Relaxed structures from a DFT study of Ti on Al's site at the intrinsic stacking fault on (111) in AlSb (F-43m)

They can include metastable forms, forms that only their symmetry keeps from distorting, and reference structures, such as a clean host or a free molecule. Many lattices were held, and may come from another functional. Learned potentials proposed many of the starting structures, and made any amorphous part.

A periodic cell with the fault and a point defect at one site (95 Al, 96 Sb and 1 Ti atoms, charge +1), relaxed in r2SCAN:
192
Lattice="13.1117 -7.5701 0 0 15.1401 0 0 0 28.5801" pbc="T T T"
Al 10.928 -3.752 -0.001
Al 4.398 -0.018 -0.001
Al 2.183 3.819 -0.001
Al 10.897 3.771 -0.001
Al 8.714 7.552 -0.001
Al 2.215 11.341 -0.001
Sb 6.555 -3.784 2.664
Sb 10.919 -3.781 2.668
Sb 0 0.001 2.682
Sb 4.377 0.005 2.668
Sb 8.742 0 2.665
Sb 2.193 3.789 2.668
Sb 6.557 3.786 2.664
Sb 10.927 3.778 2.668
Sb 0.001 7.569 2.664
Sb 4.371 7.571 2.665
Sb 8.735 7.575 2.668
Sb 2.185 11.348 2.668
Al 8.736 -5.043 3.566
Al 2.214 -1.278 3.569
Al 6.562 -1.264 3.564
Al 10.927 -1.255 3.564
Al 4.377 2.527 3.566
Al 8.737 2.52 3.564
Al 0 2.557 3.569
Al 2.186 6.315 3.564
Al 6.551 6.306 3.564
Al 10.898 6.292 3.57
Al 0 10.087 3.566
Al 4.376 10.091 3.564
Sb 8.739 -5.045 6.235
Sb 2.184 -1.261 6.238
Sb 6.557 -1.261 6.234
Sb 10.925 -1.261 6.234
Sb 0 2.523 6.238
Sb 4.373 2.525 6.236
Sb 8.742 2.522 6.234
Sb 2.187 6.309 6.234
Sb 6.555 6.309 6.234
Sb 10.928 6.309 6.238
Sb 0 10.091 6.236
Sb 4.371 10.092 6.234
Al 10.923 -6.306 7.127
Al 4.375 -2.526 7.125
Al 8.742 -2.522 7.129
Al 2.19 1.265 7.127
Al 6.557 1.262 7.129
Al 10.926 1.262 7.129
Al 4.371 5.048 7.129
Al 8.737 5.044 7.125
Al 0 5.052 7.125
Al 2.186 8.832 7.129
Al 6.556 8.832 7.129
Al 0 12.612 7.127
Sb 10.927 -6.308 9.798
Sb 4.37 -2.523 9.797
Sb 8.741 -2.523 9.799
Sb 2.185 1.262 9.797
Sb 6.556 1.262 9.799
Sb 10.926 1.261 9.799
Sb 0 5.046 9.797
Sb 4.371 5.047 9.799
Sb 8.742 5.047 9.797
Sb 2.186 8.832 9.799
Sb 6.556 8.832 9.799
Sb 0 12.617 9.798
Al 6.556 -3.784 10.695
Al 10.927 -3.784 10.694
Al 0 0 10.694
Al 4.371 0.001 10.694
Al 8.741 0 10.696
Al 2.186 3.786 10.694
Al 6.556 3.785 10.695
Al 10.927 3.785 10.694
Al 0 7.57 10.694
Al 4.371 7.57 10.696
Al 8.741 7.571 10.694
Al 2.185 11.355 10.694
Sb 6.555 -3.785 13.379
Sb 10.926 -3.785 13.379
Sb 0 0 13.379
Sb 4.37 0 13.379
Sb 8.741 0 13.38
Sb 2.185 3.785 13.379
Sb 6.556 3.785 13.379
Sb 10.926 3.785 13.379
Sb 0 7.57 13.379
Sb 4.37 7.57 13.381
Sb 8.741 7.57 13.379
Sb 2.185 11.356 13.379
Al 10.926 -6.308 14.276
Al 4.37 -2.523 14.277
Al 8.741 -2.524 14.277
Al 2.185 1.262 14.276
Al 6.555 1.262 14.277
Al 10.926 1.262 14.276
Al 0 5.047 14.277
Al 4.37 5.047 14.276
Al 8.741 5.047 14.277
Al 2.185 8.832 14.276
Al 6.556 8.832 14.277
Al -0.001 12.617 14.276
Sb 10.926 -6.308 16.964
Sb 4.371 -2.523 16.965
Sb 8.741 -2.523 16.963
Sb 2.185 1.262 16.963
Sb 6.556 1.263 16.963
Sb 10.927 1.262 16.963
Sb 0 5.048 16.964
Sb 4.371 5.047 16.963
Sb 8.741 5.047 16.965
Sb 2.185 8.832 16.963
Sb 6.556 8.833 16.964
Sb 0 12.617 16.963
Al 6.557 -3.785 17.854
Al 10.927 -3.784 17.852
Al 0 0.001 17.852
Al 4.371 0.001 17.852
Al 8.741 0.001 17.852
Al 2.186 3.786 17.852
Al 6.555 3.785 17.854
Al 10.927 3.786 17.852
Al 0 7.572 17.854
Al 4.371 7.571 17.852
Al 8.741 7.571 17.852
Al 2.186 11.356 17.852
Sb 6.556 -3.785 20.532
Sb 10.926 -3.782 20.53
Sb 0 0.001 20.53
Sb 4.372 0 20.53
Sb 8.741 0.001 20.529
Sb 2.185 3.788 20.53
Sb 6.555 3.785 20.532
Sb 10.925 3.784 20.53
Sb 0 7.572 20.532
Sb 4.37 7.571 20.529
Sb 8.739 7.57 20.53
Sb 2.186 11.355 20.53
Al 8.743 -5.047 21.414
Al 2.186 -1.261 21.41
Al 6.558 -1.261 21.417
Al 10.926 -1.259 21.417
Al 0 2.525 21.41
Al 4.368 2.523 21.414
Al 8.74 2.523 21.417
Al 2.186 6.311 21.417
Al 6.554 6.309 21.417
Al 10.925 6.308 21.41
Al 0 10.097 21.414
Al 4.372 10.093 21.417
Sb 8.736 -5.043 24.098
Sb 2.193 -1.266 24.093
Sb 6.558 -1.263 24.096
Sb 10.926 -1.258 24.096
Sb -0.001 2.533 24.093
Sb 4.375 2.527 24.098
Sb 8.738 2.522 24.096
Sb 2.185 6.312 24.096
Sb 6.552 6.307 24.096
Sb 10.918 6.304 24.093
Sb 0 10.088 24.098
Sb 4.373 10.092 24.096
Al 10.927 -6.308 24.955
Al 4.378 -2.527 24.984
Al 8.745 -2.519 24.988
Al 2.184 1.262 24.956
Al 6.556 1.258 24.988
Al 10.922 1.264 24.988
Al 8.733 5.043 24.984
Al 0 5.057 24.984
Al 4.367 5.05 24.988
Al 2.19 8.834 24.988
Al 6.555 8.828 24.988
Al 0 12.619 24.955
Sb 10.907 -6.297 27.663
Sb 4.378 -2.527 27.663
Sb 8.738 -2.52 27.666
Sb 2.204 1.273 27.663
Sb 6.559 1.264 27.666
Sb 10.927 1.258 27.666
Sb 4.374 5.049 27.666
Sb 8.733 5.043 27.663
Sb 0 5.056 27.663
Sb 2.186 8.829 27.666
Sb 6.553 8.834 27.666
Sb 0 12.595 27.662
Al 6.561 -3.787 28.573
Ti 0 0 28.564
Al 8.741 0.001 28.574
Al 6.55 3.782 28.573
Al 0 7.576 28.573
Al 4.37 7.571 28.574
